Relaxed point defects in Cd2TiSn2O8 (C2/m)

Each is one defect in a periodic cell, named by the atoms that it adds and removes. Nearby atoms may have rearranged, and its site needn't be the most stable one. Unless it was free, the lattice is the bulk crystal's, which may come from another functional.

Ti in place of one O atom (Cd12O47Sn12Ti7, charge +2), loosely relaxed in r2SCAN:
78
Lattice="-3.2662 0 9.8658 -10.8189 0 -0.2914 -5.4095 -9.4733 -0.1457" pbc="T T T"
Sn -5.457 -1.526 -0.129
Sn -5.072 -7.846 0.025
O -12.157 -3.16 0.056
O -6.744 -0.017 0.239
O -12.073 -6.349 0.263
O -6.615 -6.23 0.345
O -6.67 -3.168 0.38
O -1.343 -0.138 0.506
Cd -8.585 -6.295 1.245
O -10.224 -7.721 1.659
O -10.305 -4.92 1.673
O -10.291 -1.253 1.665
Cd -8.363 -0.036 1.682
O -4.973 -4.653 1.823
Cd -2.955 -3.266 1.801
O -4.863 -1.905 1.856
Ti -11.602 -6.337 2.215
Ti -6.065 -6.208 2.328
Ti -0.979 -0.123 2.343
Ti -6.202 -3.155 2.353
O -7.223 -7.831 2.633
O -12.719 -7.864 2.691
O -12.955 -5.017 2.665
O -7.414 -4.807 2.79
Cd -9.577 -3.137 2.789
O -7.655 -1.921 2.775
O -2.293 -1.297 2.922
Cd -4.204 -0.031 2.946
Cd -14.59 -6.711 3.055
O -16.678 -9.462 3.887
O -11.143 -6.31 4.127
O -11.196 -3.118 4.233
O -5.869 -3.176 4.263
O -5.855 -6.244 4.419
O -5.686 -0.116 4.509
Sn -12.418 -4.679 4.643
Sn -12.273 -7.997 4.734
Sn -12.493 -1.609 4.657
Sn -7.066 -7.878 4.819
Sn -7.107 -1.54 4.763
O -13.734 -9.429 4.909
Sn -7.204 -4.771 4.905
O -13.776 -3.174 4.883
O -13.642 -6.389 5.16
O -8.402 -6.388 5.154
O -8.338 -9.447 5.291
O -8.385 -3.119 5.307
O -17.304 -8.113 6.472
Cd -9.987 -0.006 6.515
O -11.955 -4.949 6.623
Cd -4.591 -3.139 6.64
O -11.92 -1.363 6.59
O -11.842 -7.696 6.704
Cd -9.961 -6.356 6.698
O -6.541 -4.459 6.802
O -6.562 -1.735 6.761
Ti -13.273 -6.306 7.099
Ti -7.875 -9.44 7.298
Ti -7.851 -3.018 7.263
O -14.608 -7.694 7.566
Cd -16.535 -6.294 7.565
O -14.629 -4.958 7.553
O -9.272 -4.462 7.662
O -9.23 -1.749 7.749
Cd -11.19 -3.123 7.778
O -3.833 -1.369 7.833
Cd -11.107 -9.467 7.943
O -9.09 -8.08 7.941
O -12.85 -6.318 9.031
O -12.723 -0.184 8.977
O -7.417 -3.099 9.187
O -7.327 -6.166 9.294
O -12.815 -3.212 9.27
Sn -14.147 -7.973 9.547
Sn -14.172 -4.695 9.547
Sn -14.095 -1.669 9.51
O -7.413 -0.011 9.453
Sn -8.673 -4.714 9.57

Ti in place of one O atom (Cd12O47Sn12Ti7, charge +4), loosely relaxed in r2SCAN:
78
Lattice="-3.2662 0 9.8658 -10.8189 0 -0.2914 -5.4095 -9.4733 -0.1457" pbc="T T T"
Sn -5.485 -4.85 -0.104
O -12.242 -3.205 -0.106
Sn -5.291 -7.872 -0.033
O -12.142 -6.249 0.088
O -6.845 -0.082 0.052
O -6.777 -6.452 0.159
O -6.736 -3.215 0.312
O -6.7 -9.405 0.39
O -15.7 -8.156 1.647
O -10.349 -7.639 1.582
O -10.296 -4.92 1.556
Cd -8.378 -0.046 1.631
Cd -2.997 -3.169 1.75
O -10.45 -1.408 1.664
Cd -8.426 -6.307 1.785
O -4.957 -4.584 1.846
O -4.942 -1.816 1.766
Ti -11.71 -6.24 2.067
Ti -6.285 -3.193 2.231
Ti -11.653 -0.049 2.245
O -12.945 -7.645 2.474
O -13.023 -4.925 2.643
Cd -9.622 -9.449 2.665
O -7.631 -1.824 2.724
O -7.64 -8.129 2.84
Cd -14.898 -6.342 2.783
O -7.618 -4.515 2.82
Cd -9.583 -3.189 2.802
O -2.274 -1.353 2.978
O -11.09 -6.232 3.959
O -5.788 -3.136 4.183
O -11.298 -0.029 4.184
O -11.142 -3.143 4.343
Sn -12.131 -8.105 4.368
O -5.696 -6.332 4.546
Sn -12.387 -4.723 4.602
Sn -12.532 -1.689 4.634
Sn -7.098 -1.574 4.675
O -13.673 -9.457 4.774
Sn -7.07 -7.823 4.783
Sn -6.966 -4.77 4.758
O -13.743 -3.248 4.999
O -13.484 -6.565 5.091
O -8.297 -6.266 5.109
O -8.472 -9.461 5.448
O -8.25 -3.114 5.359
Cd -10.002 -6.255 6.368
O -5.957 -1.364 6.368
Cd -9.854 -0.036 6.382
Ti -10.156 -9.463 6.468
O -17.316 -8.094 6.477
O -11.433 -8.052 6.517
O -11.931 -5.079 6.598
O -11.889 -1.386 6.598
Cd -4.595 -3.18 6.656
O -6.509 -4.42 6.768
Ti -13.469 -6.309 6.961
Ti -8.064 -3.352 7.274
Ti -12.919 -0.012 7.303
O -14.653 -7.734 7.477
O -14.645 -4.983 7.456
Cd -16.619 -6.25 7.631
O -9.152 -1.807 7.632
O -9.303 -4.624 7.735
O -9.15 -8.192 7.75
Cd -11.226 -3.224 7.774
O -3.786 -1.244 7.801
Cd -11.309 -8.059 8.867
O -12.888 -6.412 8.889
O -7.509 -3.217 9.138
O -12.913 -3.091 9.114
O -12.795 -0.058 9.159
O -12.897 -9.426 9.283
O -7.398 -6.312 9.404
Sn -14.308 -7.968 9.518
Sn -14.095 -4.678 9.48
Sn -14.28 -1.639 9.544
Sn -8.712 -1.541 9.644

Ti in place of one O atom (Cd12O47Sn12Ti7, charge +6), loosely relaxed in r2SCAN:
78
Lattice="-3.2662 0 9.8658 -10.8189 0 -0.2914 -5.4095 -9.4733 -0.1457" pbc="T T T"
O -12.058 -9.434 -0.154
Sn -5.421 -1.576 -0.088
O -11.997 -3.109 0.131
O -6.604 -6.434 0.238
O -12.024 -6.391 0.31
O -6.581 -3.29 0.427
O -1.252 -0.148 0.393
Cd -13.602 -8.157 0.517
O -15.611 -8.788 1.536
Cd -8.316 -6.232 1.528
O -10.218 -4.949 1.702
Cd -2.895 -3.216 1.726
O -10.336 -7.756 1.755
O -4.757 -4.644 1.843
O -4.969 -1.816 1.906
Ti -6.627 -9.41 2.128
Ti -11.423 -6.237 2.204
Ti -6.03 -3.385 2.28
O -12.903 -5.031 2.638
O -7.645 -8.05 2.709
O -7.553 -4.49 2.771
O -13.482 -7.929 2.87
O -2.136 -1.409 2.862
Cd -9.456 -3.346 3.023
O -8.36 -1.415 2.987
Cd -14.835 -6.097 3.054
Cd -4.288 -0.063 3.122
Ti -14.695 -9.375 3.161
O -11.15 -0.041 3.915
O -11.245 -6.428 4.107
O -5.928 -3.071 4.191
O -11.159 -3.174 4.26
O -5.813 -6.309 4.421
O -5.959 -0.055 4.517
Sn -12.437 -4.689 4.646
Sn -12.457 -1.687 4.58
Sn -7.099 -7.807 4.732
Sn -12.5 -7.93 4.771
Sn -7.132 -4.787 4.795
O -13.795 -3.191 4.795
Sn -7.213 -1.578 4.847
O -14.001 -9.409 5.028
O -8.426 -6.322 4.998
O -13.737 -6.269 5.203
O -8.391 -3.21 5.333
O -2.88 -0.013 5.254
O -17.362 -8.136 6.389
Cd -10.009 -6.311 6.514
Cd -4.597 -3.212 6.544
O -11.957 -1.384 6.549
O -11.895 -4.937 6.605
O -11.971 -7.674 6.699
O -6.472 -4.543 6.721
O -6.608 -1.829 6.773
Cd -10.045 -0.029 6.963
Ti -13.276 -6.248 7.141
Ti -2.487 -0.024 7.196
Ti -7.812 -3.223 7.348
Cd -16.529 -6.323 7.512
O -9.268 -8.175 7.569
O -14.581 -7.618 7.635
O -14.601 -4.902 7.613
O -3.835 -1.402 7.661
O -9.103 -4.662 7.756
Cd -11.094 -3.21 7.789
O -9.213 -1.907 7.813
Cd -5.809 -0.065 7.848
O -12.853 -0.039 8.904
O -12.761 -6.275 9.112
O -7.351 -3.254 9.245
O -12.717 -3.157 9.292
Sn -14.062 -1.69 9.259
Sn -8.779 -7.968 9.502
O -7.279 -6.57 9.473
O -7.278 -0.112 9.484
Sn -13.888 -7.985 9.572
Sn -14.068 -4.684 9.57
Sn -8.576 -4.921 9.697

Ti in place of one O atom (Cd12O47Sn12Ti7, charge +3, atomic moments summing to 0.9 μB), loosely relaxed in r2SCAN:
78
Lattice="-3.2662 0 9.8658 -10.8189 0 -0.2914 -5.4095 -9.4733 -0.1457" pbc="T T T"
Sn -5.429 -1.539 -0.144
Sn -5.08 -7.86 0.039
O -12.151 -3.134 0.044
O -6.738 -0.05 0.231
O -12.091 -6.345 0.255
O -6.635 -6.258 0.332
O -6.643 -3.2 0.385
O -1.27 -0.058 0.518
Cd -8.638 -6.34 1.236
O -10.304 -7.743 1.678
O -10.337 -4.929 1.675
O -10.288 -1.266 1.677
Cd -8.357 -0.046 1.673
O -4.969 -4.714 1.847
Cd -2.945 -3.25 1.787
O -4.856 -1.918 1.853
Ti -11.63 -6.337 2.192
Ti -6.17 -6.203 2.289
Ti -6.212 -3.132 2.332
Ti -0.973 -0.15 2.37
O -7.259 -7.85 2.638
O -12.884 -7.794 2.686
O -12.96 -4.974 2.678
O -7.453 -4.794 2.785
Cd -9.572 -3.156 2.799
O -7.637 -1.928 2.769
O -2.291 -1.31 2.939
Cd -4.195 -0.038 2.954
Cd -14.611 -6.49 3.109
O -16.672 -9.455 3.883
O -11.167 -6.327 4.103
O -5.854 -3.199 4.24
O -5.812 -6.283 4.35
O -11.172 -3.106 4.259
O -5.721 -0.096 4.463
Sn -12.325 -7.996 4.715
Sn -12.387 -4.667 4.663
Sn -12.487 -1.614 4.684
Sn -7.068 -7.89 4.816
Sn -7.099 -1.543 4.772
O -13.751 -9.448 4.909
Sn -7.156 -4.767 4.891
O -13.762 -3.178 4.91
O -8.357 -6.368 5.132
O -13.652 -6.36 5.172
O -8.34 -9.452 5.302
O -8.364 -3.136 5.297
O -17.299 -8.104 6.46
Cd -9.986 -0.012 6.528
O -11.927 -4.961 6.635
O -11.921 -1.35 6.617
O -11.843 -7.696 6.679
Cd -9.944 -6.362 6.668
Cd -4.573 -3.134 6.67
O -6.512 -4.478 6.783
O -6.548 -1.752 6.76
Ti -13.252 -6.309 7.114
Ti -7.877 -9.416 7.301
Ti -7.845 -3.043 7.257
O -14.604 -7.698 7.56
Cd -16.526 -6.3 7.569
O -14.614 -4.959 7.555
O -9.248 -4.481 7.662
O -9.213 -1.769 7.742
Cd -11.179 -3.131 7.784
O -3.824 -1.344 7.847
Cd -11.112 -9.458 7.925
O -9.082 -8.063 7.937
O -12.863 -6.33 9.046
O -12.72 -0.141 9.007
O -7.399 -3.121 9.186
O -7.317 -6.198 9.309
O -12.803 -3.211 9.28
Sn -14.171 -7.986 9.538
Sn -14.18 -4.684 9.543
Sn -14.071 -1.658 9.513
O -7.399 -0.006 9.467
Sn -8.652 -4.74 9.567

Ti in place of one O atom (Cd12O47Sn12Ti7, charge +5, atomic moments summing to 0.7 μB), loosely relaxed in r2SCAN:
78
Lattice="-3.2662 0 9.8658 -10.8189 0 -0.2914 -5.4095 -9.4733 -0.1457" pbc="T T T"
Sn -10.901 -4.657 -0.267
Sn -11.031 -1.63 -0.271
Sn -5.494 -4.848 -0.147
Sn -5.316 -7.873 -0.025
O -12.274 -3.175 -0.01
O -6.815 -0.097 -0.03
O -6.799 -6.449 0.132
O -12.161 -6.277 0.167
O -6.731 -3.203 0.257
O -6.698 -9.404 0.441
O -15.642 -8.144 1.638
O -10.342 -7.651 1.6
Cd -8.323 -0.05 1.565
O -10.324 -4.949 1.658
O -4.909 -1.852 1.701
O -10.366 -1.396 1.689
Cd -8.394 -6.292 1.779
O -4.976 -4.592 1.808
Cd -3.001 -3.223 1.833
Ti -11.67 -6.321 2.141
Ti -6.269 -3.183 2.208
Ti -11.516 -0.036 2.305
Cd -3.842 -0.011 2.255
O -12.94 -7.72 2.549
O -13.037 -4.99 2.672
O -7.594 -1.798 2.689
O -7.543 -8.115 2.818
Cd -14.924 -6.314 2.75
O -7.624 -4.496 2.78
Cd -9.57 -3.186 2.843
O -2.163 -1.379 2.967
O -11.167 -6.307 4.067
O -5.782 -3.157 4.139
O -11.269 -0.026 4.238
O -11.151 -3.16 4.368
Sn -12.393 -8.009 4.515
O -5.702 -6.346 4.536
Sn -12.427 -4.707 4.61
Sn -12.523 -1.684 4.648
Sn -7.096 -1.575 4.633
Sn -6.968 -4.783 4.71
Sn -7.08 -7.827 4.791
O -13.766 -3.224 4.982
O -8.315 -0.029 4.965
O -8.312 -6.27 5.057
O -13.632 -6.475 5.155
O -8.253 -3.116 5.294
O -3.054 0.001 5.595
O -5.877 -1.338 6.243
Cd -10.03 -6.231 6.298
O -11.372 -8.087 6.392
Cd -9.903 -0.022 6.439
O -17.333 -8.102 6.492
O -11.985 -5.071 6.619
Cd -4.63 -3.193 6.613
O -11.901 -1.414 6.637
Ti -4.663 -0.021 6.642
O -6.532 -4.425 6.72
Ti -13.542 -6.174 7.048
Ti -8.097 -3.375 7.218
Ti -12.899 -0.033 7.346
O -14.637 -7.705 7.485
Cd -16.663 -6.241 7.616
O -14.736 -4.909 7.565
O -9.096 -1.783 7.582
O -9.351 -4.626 7.694
O -9.173 -8.203 7.77
O -3.782 -1.257 7.84
Cd -11.259 -3.242 7.863
Cd -11.318 -7.999 8.779
O -12.921 -6.37 8.923
O -7.507 -3.244 9.063
O -12.951 -3.107 9.194
O -12.792 -0.053 9.189
O -12.837 -9.398 9.4
O -7.42 -6.321 9.39
Sn -14.314 -7.956 9.515
Sn -8.675 -1.557 9.583

Sn in place of one O atom (Cd12O47Sn13Ti6, charge +2), loosely relaxed in r2SCAN:
78
Lattice="-3.2662 0 9.8658 -10.8189 0 -0.2914 -5.4095 -9.4733 -0.1457" pbc="T T T"
Sn -10.831 -1.649 -0.271
Sn -10.843 -4.688 -0.247
O -12.193 -9.47 -0.068
Sn -5.431 -7.82 -0.121
Sn -5.456 -4.789 -0.068
O -12.136 -3.155 0.086
O -6.744 -6.323 0.249
O -12.113 -6.308 0.286
O -6.707 -3.161 0.444
O -1.208 -0.003 0.568
Cd -13.708 -9.461 1.467
O -15.611 -8.108 1.55
Cd -3.213 -0.015 1.467
O -10.311 -7.774 1.708
Cd -8.353 -6.249 1.722
O -10.28 -4.993 1.727
O -10.181 -1.363 1.694
Cd -2.937 -3.224 1.837
O -4.886 -1.717 1.817
O -4.874 -4.479 1.9
Ti -11.646 -6.34 2.248
Ti -6.207 -3.095 2.405
Ti -11.368 -0.004 2.355
O -12.978 -7.715 2.686
O -12.976 -4.99 2.695
O -7.425 -8.082 2.767
Cd -14.935 -6.293 2.758
O -7.576 -4.447 2.838
Cd -9.541 -3.188 2.888
O -7.531 -1.708 2.853
O -1.989 -1.402 2.899
Sn -10.092 -9.423 3.654
O -16.608 -9.469 4.073
O -11.202 -6.369 4.15
O -5.813 -3.075 4.319
O -11.173 -3.158 4.363
O -5.764 -6.299 4.499
Sn -12.515 -1.652 4.637
Sn -12.595 -7.982 4.715
Sn -12.464 -4.694 4.67
Sn -7.093 -7.811 4.788
Sn -7.068 -4.778 4.805
O -13.813 -3.176 4.919
Sn -7.25 -1.524 4.885
O -8.407 -6.299 5.063
O -8.551 0 5.133
O -13.748 -6.311 5.183
O -8.413 -9.46 5.271
O -8.367 -3.193 5.345
O -17.437 -8.095 6.478
Cd -10.008 -6.312 6.59
O -11.948 -4.957 6.643
O -12.034 -1.364 6.616
O -11.988 -7.688 6.683
Cd -4.594 -3.158 6.733
Cd -10.097 0 6.674
O -6.543 -4.524 6.786
O -6.579 -1.787 6.811
Ti -18.691 -9.467 7.043
Ti -13.301 -6.287 7.144
Ti -7.882 -3.23 7.321
O -14.702 -7.653 7.587
O -14.641 -4.933 7.629
Cd -16.598 -6.299 7.674
O -9.293 -1.83 7.723
O -9.261 -8.102 7.769
O -9.23 -4.549 7.795
Cd -11.191 -3.171 7.789
O -3.851 -1.361 7.911
Cd -5.75 -0.001 7.895
O -18.25 -9.467 8.896
O -12.875 -6.338 9.066
O -7.464 -3.146 9.218
O -12.802 -3.168 9.274
O -7.403 -6.296 9.439
O -7.444 -0.003 9.366
Sn -14.198 -7.914 9.555
Sn -8.802 -1.559 9.684

Sn in place of one O atom (Cd12O47Sn13Ti6, charge +4), loosely relaxed in r2SCAN:
78
Lattice="-3.2662 0 9.8658 -10.8189 0 -0.2914 -5.4095 -9.4733 -0.1457" pbc="T T T"
Sn -10.84 -7.99 -0.249
O -12.043 -3.119 -0.027
O -12.112 -6.302 0.235
O -6.678 -0.105 0.153
O -6.683 -6.358 0.251
O -6.615 -3.271 0.35
O -6.624 -9.436 0.387
Cd -8.462 -6.383 1.588
Cd -2.941 -3.269 1.562
Cd -8.284 -0.038 1.578
O -10.421 -7.698 1.731
O -10.354 -4.938 1.691
O -10.238 -1.205 1.666
O -4.869 -1.952 1.82
O -4.77 -4.823 1.89
Sn -15.452 -6.906 2.076
Ti -11.752 -6.201 2.122
Ti -6.401 -3.131 2.231
Ti -1.078 -0.23 2.427
O -13.366 -7.551 2.598
O -7.571 -8.18 2.722
O -7.622 -4.567 2.716
O -12.923 -4.827 2.776
Cd -9.575 -3.121 2.758
O -7.598 -1.831 2.789
O -2.231 -1.542 2.932
Cd -4.238 -0.037 2.97
O -11.238 -0.053 3.995
O -11.238 -6.435 4.063
O -11.295 -9.459 4.22
O -5.702 -6.359 4.173
Cd -4.122 -4.643 4.236
O -5.832 -3.24 4.188
O -11.035 -3.126 4.377
Sn -12.631 -7.942 4.555
Sn -7.042 -7.924 4.724
Sn -7.167 -4.831 4.699
Sn -12.424 -1.693 4.669
Sn -12.175 -4.727 4.768
Sn -7.077 -1.541 4.821
O -8.348 -6.412 4.969
O -13.654 -3.26 5.114
O -8.44 -0.048 5.072
O -13.71 -6.201 5.209
O -8.315 -3.19 5.305
O -2.884 -0.092 5.412
O -17.331 -8.114 6.401
O -12.031 -7.739 6.542
Cd -9.97 -6.401 6.454
O -6.483 -4.628 6.644
O -11.886 -1.391 6.644
O -11.774 -5.031 6.722
Cd -9.95 -0.051 6.654
O -6.476 -1.872 6.754
Cd -4.578 -3.157 6.96
Ti -13.215 -0.066 7.039
Ti -13.24 -6.409 7.155
Ti -7.854 -3.29 7.213
O -9.288 -8.167 7.568
O -14.617 -7.712 7.632
Cd -16.541 -6.359 7.643
O -14.589 -4.982 7.599
O -9.104 -4.649 7.712
O -9.15 -1.893 7.738
Cd -11.084 -3.205 7.845
Cd -5.798 -0.037 7.839
O -3.75 -1.342 7.9
O -18.227 -9.403 8.866
O -12.82 -6.354 9.09
O -7.352 -3.258 9.205
O -12.69 -3.164 9.33
O -7.366 -6.437 9.435
O -7.321 -0.01 9.441
Sn -8.8 -7.878 9.476
Sn -14.039 -4.684 9.543
Sn -13.974 -1.618 9.55
Sn -8.627 -4.857 9.702
Sn -8.573 -1.577 9.685

Sn in place of one O atom (Cd12O47Sn13Ti6, charge +6), loosely relaxed in r2SCAN:
78
Lattice="-3.2662 0 9.8658 -10.8189 0 -0.2914 -5.4095 -9.4733 -0.1457" pbc="T T T"
Sn -10.95 -4.657 -0.201
Sn -11.02 -1.636 -0.241
Sn -5.493 -4.841 -0.137
O -6.777 -0.114 -0.097
Sn -5.303 -7.874 -0.007
O -12.285 -3.16 0.052
O -6.779 -6.432 0.207
O -12.177 -6.326 0.199
O -6.714 -3.167 0.239
O -6.677 -9.404 0.466
Cd -8.292 -0.06 1.502
O -15.587 -8.143 1.645
O -10.305 -7.675 1.569
O -10.356 -4.989 1.718
O -4.874 -1.826 1.664
O -10.311 -1.385 1.7
Cd -8.384 -6.295 1.85
O -4.976 -4.555 1.812
Cd -2.998 -3.228 1.892
Ti -11.641 -6.388 2.138
Cd -3.699 -0.017 2.096
Ti -6.254 -3.136 2.175
Ti -11.465 -0.033 2.335
O -12.859 -7.838 2.611
Cd -14.973 -6.282 2.714
O -13.057 -5.058 2.652
O -7.641 -4.45 2.738
O -7.535 -1.736 2.7
O -7.491 -8.128 2.822
Cd -9.581 -3.192 2.82
O -2.101 -1.377 2.969
O -11.235 -6.328 4.102
O -5.807 -3.185 4.126
O -11.221 -0.03 4.274
O -11.156 -3.164 4.351
O -5.727 -6.366 4.52
Sn -12.604 -7.838 4.59
Sn -12.459 -4.674 4.576
Sn -6.999 -4.815 4.66
Sn -12.501 -1.674 4.659
Sn -7.181 -1.691 4.657
Sn -7.083 -7.851 4.81
O -13.785 -3.188 4.942
O -8.353 -6.306 4.988
O -8.215 -0.031 4.967
O -13.794 -6.328 5.161
O -8.344 -3.204 5.265
O -2.988 -0.015 5.627
O -5.973 -1.449 6.232
O -11.47 -8.024 6.284
Cd -10.048 -6.179 6.259
Cd -9.872 -0.024 6.434
O -17.318 -8.118 6.514
O -12.03 -5.051 6.598
Cd -4.65 -3.245 6.564
O -6.573 -4.466 6.674
O -11.819 -1.443 6.663
Sn -4.732 -0.026 6.725
Ti -13.587 -6.088 7.076
Ti -8.107 -3.412 7.207
Ti -12.841 -0.088 7.342
O -14.597 -7.688 7.443
O -8.983 -1.758 7.526
Cd -16.697 -6.242 7.607
O -14.806 -4.872 7.633
O -9.398 -4.623 7.716
O -9.223 -8.121 7.795
Cd -11.295 -3.281 7.92
O -3.695 -1.35 7.856
Cd -11.313 -7.842 8.849
O -12.956 -6.314 8.932
O -7.496 -3.276 9.04
O -12.786 -0.043 9.186
O -12.783 -9.368 9.329
O -12.951 -3.139 9.286
O -7.421 -6.316 9.405
Sn -14.302 -7.96 9.475
Sn -8.614 -1.558 9.536

Sn in place of one O atom (Cd12O47Sn13Ti6, charge -2), loosely relaxed in r2SCAN:
78
Lattice="-3.2662 0 9.8658 -10.8189 0 -0.2914 -5.4095 -9.4733 -0.1457" pbc="T T T"
Sn -10.8 -1.636 -0.257
Sn -5.39 -7.838 -0.111
O -12.177 -3.099 0.002
O -6.768 -6.375 0.148
O -12.14 -6.279 0.196
O -6.706 0.001 0.164
O -6.73 -3.195 0.345
O -1.241 -0.001 0.503
O -15.661 -8.12 1.542
O -10.295 -7.575 1.616
Cd -8.406 -6.286 1.589
Cd -8.339 0 1.65
O -10.368 -4.87 1.659
Cd -2.997 -3.187 1.734
O -10.251 -1.354 1.688
O -4.959 -4.604 1.806
O -4.885 -1.898 1.762
Ti -11.656 -6.26 2.21
Ti -6.245 -3.213 2.358
Ti -0.845 0 2.476
O -12.987 -7.624 2.596
Cd -4.088 0.001 2.626
Cd -14.928 -6.314 2.671
O -13.068 -4.894 2.652
O -7.578 -1.849 2.742
O -7.49 -8.075 2.774
O -7.659 -4.58 2.799
Cd -9.517 -3.161 2.815
O -2.08 -1.398 2.919
O -11.168 -6.122 4.024
O -11.149 0 4.077
O -5.759 -3.353 4.172
O -11.114 -3.15 4.318
O -5.706 -6.324 4.466
Sn -12.477 -4.636 4.618
Sn -12.559 -7.946 4.654
Sn -12.361 -1.623 4.652
Sn -6.953 -7.851 4.799
Sn -7.07 -4.838 4.765
Sn -7.154 -1.526 4.801
O -13.963 -9.471 4.897
O -13.737 -3.085 4.97
O -8.329 -6.389 5.117
Sn -4.875 -0.006 5.148
O -13.694 -6.284 5.171
O -8.285 -3.189 5.318
O -2.67 -0.001 5.563
O -17.241 -8.091 6.516
Cd -9.993 -6.378 6.58
O -11.942 -4.871 6.596
O -6.532 -4.603 6.743
Cd -4.584 -3.095 6.722
O -11.831 -1.384 6.661
Cd -9.929 -0.001 6.679
O -11.991 -7.559 6.918
Ti -13.219 -6.236 7.135
O -6.584 -1.914 7.066
Ti -7.808 -3.239 7.284
Ti -13.074 -0.001 7.266
O -14.638 -7.629 7.602
O -14.672 -4.871 7.591
Cd -16.538 -6.283 7.722
O -9.264 -4.602 7.739
O -9.23 -1.846 7.748
O -9.074 -8.115 7.774
Cd -11.13 -3.192 7.867
O -3.664 -1.361 7.92
Cd -5.697 -0.001 8.01
O -12.868 -6.219 9.085
O -12.719 -0.001 9.133
O -7.458 -3.255 9.233
O -12.798 -3.171 9.292
O -7.389 -6.303 9.437
Sn -14.117 -7.906 9.545
O -7.382 -0.001 9.49
Sn -14.17 -4.654 9.564
Sn -8.761 -4.82 9.712
Sn -8.71 -1.568 9.691

Sn in place of one O atom (Cd12O47Sn13Ti6, charge +3, atomic moments summing to 0.8 μB), loosely relaxed in r2SCAN:
78
Lattice="-3.2662 0 9.8658 -10.8189 0 -0.2914 -5.4095 -9.4733 -0.1457" pbc="T T T"
Sn -10.823 -4.69 -0.215
O -12.194 -9.47 -0.069
Sn -5.415 -4.782 -0.065
O -12.103 -3.159 0.118
O -12.088 -6.331 0.325
O -6.694 -6.312 0.267
O -6.556 -9.472 0.399
O -6.68 -3.14 0.474
Cd -8.527 -9.47 1.27
Cd -13.711 -9.472 1.456
O -15.582 -8.098 1.542
Cd -8.333 -6.271 1.709
O -10.174 -1.374 1.688
O -10.34 -7.894 1.768
O -10.261 -5.052 1.762
O -4.852 -4.419 1.912
Cd -2.923 -3.197 1.851
O -4.932 -1.578 1.912
Ti -16.732 -9.471 2.201
Ti -11.684 -6.315 2.256
Ti -6.271 -3.151 2.405
O -7.412 -8.088 2.729
O -12.973 -7.751 2.72
O -12.992 -5.007 2.699
Cd -14.978 -6.276 2.75
O -7.582 -4.46 2.845
Cd -9.569 -3.194 2.893
O -7.565 -1.717 2.869
O -2.006 -1.381 2.875
Sn -10.34 -9.47 3.362
O -11.252 -6.371 4.179
O -11.175 0 4.202
O -11.202 -3.144 4.341
O -5.845 -3.098 4.328
O -5.793 -6.325 4.49
Sn -12.553 -1.631 4.615
Sn -12.672 -7.885 4.738
Sn -12.477 -4.671 4.694
Sn -7.142 -7.841 4.762
Sn -7.069 -4.798 4.84
O -13.83 -3.174 4.91
Sn -7.269 -1.589 4.886
O -13.875 -9.471 5.002
O -8.42 -6.298 5.055
O -8.4 -9.472 5.245
O -13.803 -6.248 5.223
O -8.398 -3.225 5.372
O -17.431 -8.098 6.455
O -11.989 -7.698 6.645
Cd -10.006 -6.316 6.585
O -12.022 -1.371 6.599
O -11.937 -4.96 6.662
Cd -4.597 -3.154 6.729
Cd -10.097 0.001 6.656
O -6.53 -4.511 6.81
O -6.58 -1.772 6.79
Ti -13.299 -6.252 7.188
Ti -7.89 -3.223 7.338
Ti -2.464 0.001 7.436
O -14.685 -7.654 7.589
Cd -16.596 -6.319 7.636
Cd -11.14 -9.472 7.727
O -14.622 -4.932 7.661
O -9.276 -1.817 7.737
O -9.253 -8.096 7.759
O -9.213 -4.539 7.811
Cd -11.187 -3.15 7.778
O -3.843 -1.374 7.904
O -18.227 -9.472 8.864
O -12.86 -6.357 9.106
O -12.84 -9.472 9.225
O -12.768 -3.187 9.301
O -7.452 -3.114 9.255
O -7.359 -6.283 9.449
Sn -14.194 -7.926 9.558
Sn -14.064 -1.654 9.573
Sn -8.655 -7.816 9.719
Sn -8.787 -1.543 9.706
